Zr2Cu4SiGe3 (Amm2)

This crystal was modelled from ZrCu2Si2 (I4/mmm; itself a constructed crystal) by replacing 75% of the Si by Ge in an ordered pattern.

Method
The geometry is from r2SCAN (500 eV cutoff) under symmetry constraints. Values from PBEsol and the machine-learned potential MACE-MPA-0 follow a separate relaxation.

Computing times, on virtual CPUs of a shared AMD EPYC server
Method | k-points | One run
r2SCAN | 7×6×7 | 2.4 min on 1 CPU
PBEsol | 7×6×7 | 75 s on 1 CPU
r2SCAN+SOC | 7×6×7 | 2.4 min on 4 CPUs
MACE-MPA-0 | n/a | under 1 s on 1 CPU
One run is the wall time to compute the 10-atom cell from scratch, at fixed geometry with those k-points, plus any analysis of its bands, orbitals and charges, which differs between methods.

The density of states is a broadened average over interpolated bands, and can be 20% or more from the value at the Fermi level itself.

Properties
Formation energy (eV/atom): r2SCAN gives −0.368, PBEsol gives −0.405, MACE-MPA-0 gives −0.360
Volume per atom (Å³): r2SCAN gives 15.11, PBEsol gives 14.85, MACE-MPA-0 gives 15.29
Bulk modulus (GPa): PBEsol gives 143, MACE-MPA-0 gives 134
Density of states within 0.4 eV of E_F (states/eV per atom): r2SCAN gives 0.29, PBEsol gives 0.30
Shear modulus (GPa): PBEsol gives 50, MACE-MPA-0 gives 53
Debye temperature from elasticity (K): PBEsol gives 348, MACE-MPA-0 gives 358

It has no band gap in r2SCAN.

Stability
At 0 K, r2SCAN finds no imaginary vibration at the zone centre.

Structure
data_Zr2Cu4SiGe3
_symmetry_space_group_name_H-M 'Amm2'
_symmetry_Int_Tables_number 38
_cell_length_a 5.376
_cell_length_b 5.374
_cell_length_c 10.465
_cell_angle_alpha 90
_cell_angle_beta 90
_cell_angle_gamma 90
loop_
_atom_site_label
_atom_site_fract_x
_atom_site_fract_y
_atom_site_fract_z
Ge1 0.5 0 0.1099
Ge2 0 0 0.6141
Ge3 0 0 0.3849
Si1 0.5 0 0.8864
Cu1 0.2567 0.2543 0.2525
Zr1 0 0 0.9974
Zr2 0.5 0 0.4972